Relaxed structures: P3121 GeO2(10-10) on Cmc21 Ca3Ti2O7(110)

2 cells of GeO2(10-10) on 1 of Ca3Ti2O7(110), with [0001] along [001]; the film is strained by +2.2% and −3.8% in the plane and +1.3% along its normal. The learned potential PET-MAD placed the film on the substrate, for up to three pairs of terminations. DFT then relaxed up to 6 Å on each side of the interface, with the rest of the substrate held and the rest of the film rigid, and the same atoms of each slab alone.

The strained slab of P3121 GeO2(10-10) alone (30 Ge and 60 O atoms), relaxed in r2SCAN+rVV10:
90
Lattice="5.4357 0 0 0 10.0736 0 0 0 35.84" pbc="T T F"
O 4.216 8.495 6.821
O 0.554 5.999 7.107
O 3.344 5.825 7.453
O 3.171 0.968 7.55
Ge 4.643 6.978 7.636
Ge 2.897 9.329 7.633
O 1.887 3.58 7.985
Ge 1.832 5.343 8.124
O 1.592 8.514 8.197
Ge 2.666 2.212 8.724
O 4.701 7.53 9.297
O 4.212 2.697 9.436
O 1.431 1.375 9.67
O 1.477 5.689 9.816
Ge 5.328 1.773 10.438
Ge 0.077 6.534 10.462
O 4.334 0.362 10.811
O 4.281 5.354 10.845
O 0.54 7.497 11.828
O 0.458 2.538 11.91
O 3.229 3.158 12.122
O 3.244 8.207 12.128
Ge 3.74 4.806 12.386
Ge 3.756 9.856 12.359
Ge 1.926 2.29 12.87
Ge 1.926 7.327 12.87
O 2.396 0.633 13.109
O 2.396 5.67 13.109
O 5.112 4.983 13.439
O 5.112 10.02 13.439
O 1.468 2.934 14.42
O 1.468 7.971 14.42
Ge 0.107 3.964 14.781
Ge 0.107 9.001 14.781
O 4.179 2.932 15.141
O 4.179 7.969 15.141
O 0.559 4.971 16.122
O 0.559 10.007 16.122
O 3.248 0.644 16.458
O 3.248 5.681 16.458
Ge 3.731 2.296 16.7
Ge 3.731 7.332 16.7
Ge 1.926 4.809 17.195
Ge 1.926 9.846 17.195
O 2.396 3.152 17.433
O 2.396 8.188 17.433
O 5.112 2.465 17.763
O 5.112 7.502 17.763
O 1.468 0.416 18.744
O 1.468 5.453 18.744
Ge 0.107 1.446 19.105
Ge 0.107 6.483 19.105
O 4.179 0.413 19.466
O 4.179 5.45 19.466
O 0.559 2.452 20.446
O 0.559 7.489 20.446
O 3.248 3.162 20.782
O 3.248 8.199 20.782
Ge 3.731 4.814 21.024
Ge 3.731 9.851 21.024
Ge 1.926 2.29 21.519
Ge 1.926 7.327 21.519
O 2.396 0.633 21.758
O 2.396 5.67 21.758
O 5.112 4.983 22.087
O 5.112 10.02 22.087
O 1.471 2.929 23.073
O 1.471 7.966 23.073
Ge 0.139 3.994 23.435
Ge 0.139 9.03 23.435
O 4.197 3.006 23.869
O 4.197 8.043 23.869
O 0.602 0.031 24.722
O 0.602 5.068 24.722
O 3.309 0.722 25.335
O 3.309 5.759 25.335
Ge 3.736 2.411 25.432
Ge 3.736 7.448 25.432
Ge 1.888 4.909 25.888
Ge 1.888 9.946 25.888
O 2.38 3.258 26.113
O 2.38 8.294 26.113
O 5.123 2.512 26.505
O 5.123 7.549 26.505
O 1.325 0.438 27.435
O 1.325 5.475 27.435
Ge 5.344 1.362 27.817
Ge 5.344 6.399 27.817
O 4.389 1.166 29.108
O 4.389 6.203 29.108

The interface (24 Ca, 30 Ge, 116 O and 16 Ti atoms), relaxed in r2SCAN+rVV10:
186
Lattice="5.4357 0 0 0 10.0736 0 0 0 56" pbc="T T F"
O 0.667 6.785 7.118
Ca 4.968 8.643 7.625
O 2.7 8.671 7.585
O 2.763 5.071 8.028
Ti 2.197 6.961 8.029
O 0.708 3.107 8.167
Ca 5.047 5.185 8.393
Ti 2.204 3.514 9.036
O 4.127 7.168 9.234
Ca 5.004 1.819 9.649
O 5.378 9.631 9.612
O 2.663 1.769 9.696
O 1.423 7.282 9.669
Ca 2.334 9.5 9.879
O 4.097 4.009 10.131
O 1.399 4.239 10.51
Ti 5.169 7.887 10.614
Ca 2.708 6.074 11.168
O 5.124 6.192 11.55
Ti 5.159 4.228 11.642
O 3.681 8.54 11.608
O 5.384 2.287 11.848
Ca 2.317 2.562 12.035
O 0.963 8.607 12.044
Ca 5.029 0.264 12.799
O 3.668 4.311 12.811
O 2.615 0.53 13.03
O 0.95 4.424 13.217
Ti 2.49 8.676 13.214
O 2.432 6.715 13.365
Ca 5.433 6.824 13.756
Ti 2.49 4.958 14.249
O 4.092 8.699 14.394
Ca 5.029 3.321 14.751
O 1.375 8.811 14.797
O 5.333 1.073 14.982
O 2.615 3.212 15.086
Ca 2.311 0.964 15.317
O 4.092 5.548 15.271
O 1.375 5.66 15.674
Ti 5.208 9.401 15.819
Ca 2.715 7.535 16.312
O 5.15 7.644 16.703
Ti 5.208 5.682 16.854
O 3.668 9.935 16.851
O 5.333 3.755 17.038
Ca 2.311 4.021 17.269
O 0.95 10.048 17.257
Ca 5.029 1.711 18.001
O 3.668 5.758 18.013
O 2.615 1.977 18.232
Ti 2.49 0.05 18.416
O 0.95 5.871 18.419
O 2.432 8.162 18.567
Ca 5.433 8.271 18.959
Ti 2.49 6.405 19.451
O 4.092 0.072 19.596
O 1.375 0.184 19.999
Ca 5.029 4.768 19.953
O 5.333 2.52 20.184
O 2.615 4.659 20.288
Ca 2.311 2.412 20.519
O 4.092 6.995 20.473
O 1.375 7.107 20.876
Ti 5.208 0.774 21.021
Ca 2.715 8.982 21.514
O 5.15 9.091 21.905
O 3.668 1.308 22.053
Ti 5.208 7.13 22.056
O 5.333 5.202 22.24
O 0.949 1.463 22.48
Ca 2.322 5.479 22.476
Ca 5.007 3.187 23.181
O 3.663 7.213 23.18
O 2.676 3.435 23.48
Ti 2.467 1.48 23.614
O 0.947 7.311 23.636
O 2.402 9.641 23.71
Ca 0.051 9.64 24.068
O 4.206 1.438 24.705
Ti 2.471 7.862 24.702
Ca 5.023 6.167 25.215
O 1.495 1.7 25.287
O 5.37 3.87 25.495
O 2.63 6.154 25.507
O 4.175 8.469 25.517
Ca 2.321 3.912 25.786
O 1.407 8.636 26.035
Ti 5.156 2.052 26.069
Ca 2.341 0.432 27.114
O 0.035 0.535 27.134
Ti 5.092 8.616 27.096
O 3.63 2.456 27.235
O 5.408 6.884 27.356
Ca 2.175 6.734 27.843
O 3.367 8.68 27.973
O 2.429 4.61 28.134
Ge 3.582 3.484 28.676
O 5.198 4.092 29.053
O 5.356 9.006 29.36
O 2.273 0.02 29.701
Ge 3.605 8.946 29.765
O 3.229 2.425 30.007
O 3.078 7.317 30.234
O 0.596 6.399 30.487
Ge 0.129 4.721 30.634
Ge 0.723 9.905 30.653
O 0.513 1.567 30.751
Ge 1.999 2.379 31.222
O 1.43 3.999 31.547
Ge 1.801 7.215 31.455
O 4.319 9.614 31.491
O 4.098 4.599 31.581
O 1.396 8.847 31.908
O 2.579 1.585 32.668
O 2.407 6.521 32.913
Ge 3.832 0.395 32.967
Ge 3.791 5.474 33.044
O 5.258 1.309 33.396
O 5.199 6.459 33.351
O 3.423 4.388 34.335
O 3.423 9.425 34.335
O 0.733 3.678 34.67
O 0.733 8.715 34.67
Ge 0.25 2.026 34.913
Ge 0.25 7.063 34.913
Ge 2.055 4.55 35.408
Ge 2.055 9.587 35.408
O 1.585 1.17 35.646
O 1.585 6.207 35.646
O 4.306 1.857 35.976
O 4.306 6.894 35.976
O 2.514 3.906 36.957
O 2.514 8.943 36.957
Ge 3.874 2.876 37.318
Ge 3.874 7.913 37.318
O 5.238 3.908 37.679
O 5.238 8.945 37.679
O 3.423 1.87 38.659
O 3.423 6.907 38.659
O 0.733 1.16 38.995
O 0.733 6.197 38.995
Ge 0.25 4.545 39.237
Ge 0.25 9.582 39.237
Ge 2.055 2.031 39.732
Ge 2.055 7.068 39.732
O 1.585 3.689 39.971
O 1.585 8.726 39.971
O 4.306 4.375 40.3
O 4.306 9.412 40.3
O 2.514 1.388 41.281
O 2.514 6.425 41.281
Ge 3.874 0.358 41.643
Ge 3.874 5.394 41.643
O 5.238 1.39 42.003
O 5.238 6.427 42.003
O 3.423 4.388 42.984
O 3.423 9.425 42.984
O 0.733 3.678 43.319
O 0.733 8.715 43.319
Ge 0.25 2.026 43.562
Ge 0.25 7.063 43.562
Ge 2.083 4.521 44.054
Ge 2.083 9.558 44.054
O 1.524 1.116 44.336
O 1.524 6.152 44.336
O 4.291 1.89 44.628
O 4.291 6.927 44.628
O 2.67 3.927 45.568
O 2.67 8.964 45.568
Ge 3.837 2.734 46.126
Ge 3.837 7.771 46.126
O 0.319 2.992 46.498
O 0.319 8.028 46.498
O 2.88 1.412 46.888
O 2.88 6.448 46.888
Ge 1.404 1.926 47.558
Ge 1.404 6.963 47.558
O 3.767 3.656 47.814
O 3.767 8.693 47.814
O 0.282 0.692 48.005
Ge 5.41 4.048 48.026
O 0.282 5.728 48.005
Ge 5.41 9.085 48.026
O 1.183 3.096 48.886
O 1.183 8.133 48.886

The strained slab of P3121 GeO2(10-10) alone (30 Ge and 60 O atoms), relaxed in r2SCAN+rVV10:
90
Lattice="5.4357 0 0 0 10.0736 0 0 0 33.6" pbc="T T F"
O 5.228 4.071 6.9
O 2.503 4.698 6.937
O 5.229 9.109 6.899
O 2.505 9.738 6.936
Ge 3.775 3.908 7.822
Ge 3.776 8.946 7.822
Ge 1.035 4.78 7.877
Ge 1.036 9.818 7.876
O 3.337 2.261 8.171
O 3.337 7.298 8.168
O 0.69 1.378 8.333
O 0.691 6.414 8.333
Ge 1.917 2.227 9.226
Ge 1.919 7.264 9.225
O 1.37 3.876 9.377
O 4.164 4.637 9.375
O 1.372 8.913 9.375
O 4.164 9.672 9.376
O 2.425 1.522 10.723
O 2.426 6.559 10.722
Ge 3.801 0.431 10.843
Ge 3.801 5.468 10.843
O 5.205 1.405 11.185
O 5.205 6.441 11.185
O 3.427 4.384 12.161
O 3.427 9.421 12.161
O 0.737 3.674 12.496
O 0.737 8.711 12.496
Ge 0.254 2.022 12.739
Ge 0.254 7.059 12.739
Ge 2.059 4.546 13.234
Ge 2.059 9.583 13.234
O 1.589 1.166 13.472
O 1.589 6.203 13.472
O 4.31 1.853 13.802
O 4.31 6.89 13.802
O 2.518 3.902 14.783
O 2.518 8.939 14.783
Ge 3.878 2.872 15.144
Ge 3.878 7.909 15.144
O 5.242 3.904 15.505
O 5.242 8.941 15.505
O 3.427 1.866 16.485
O 3.427 6.902 16.485
O 0.737 1.156 16.821
O 0.737 6.192 16.821
Ge 0.254 4.541 17.063
Ge 0.254 9.577 17.063
Ge 2.059 2.027 17.558
Ge 2.059 7.064 17.558
O 1.589 3.685 17.797
O 1.589 8.721 17.797
O 4.31 4.371 18.126
O 4.31 9.408 18.126
O 2.518 1.384 19.107
O 2.518 6.42 19.107
Ge 3.878 0.354 19.469
Ge 3.878 5.39 19.469
O 5.242 1.386 19.829
O 5.242 6.423 19.829
O 3.427 4.384 20.81
O 3.427 9.421 20.81
O 0.737 3.674 21.145
O 0.737 8.711 21.145
Ge 0.254 2.022 21.388
Ge 0.254 7.059 21.388
Ge 2.087 4.517 21.88
Ge 2.087 9.554 21.88
O 1.528 1.112 22.161
O 1.528 6.148 22.161
O 4.295 1.886 22.454
O 4.295 6.923 22.454
O 2.674 3.923 23.393
O 2.674 8.96 23.393
Ge 3.841 2.73 23.951
Ge 3.841 7.767 23.951
O 0.324 2.988 24.323
O 0.324 8.024 24.323
O 2.884 1.407 24.714
O 2.884 6.444 24.714
Ge 1.408 1.922 25.384
Ge 1.408 6.959 25.384
O 3.771 3.652 25.64
O 3.771 8.688 25.64
O 0.286 0.688 25.831
O 0.286 5.724 25.831
Ge 5.415 4.044 25.852
Ge 5.415 9.081 25.852
O 1.187 3.092 26.712
O 1.187 8.129 26.712
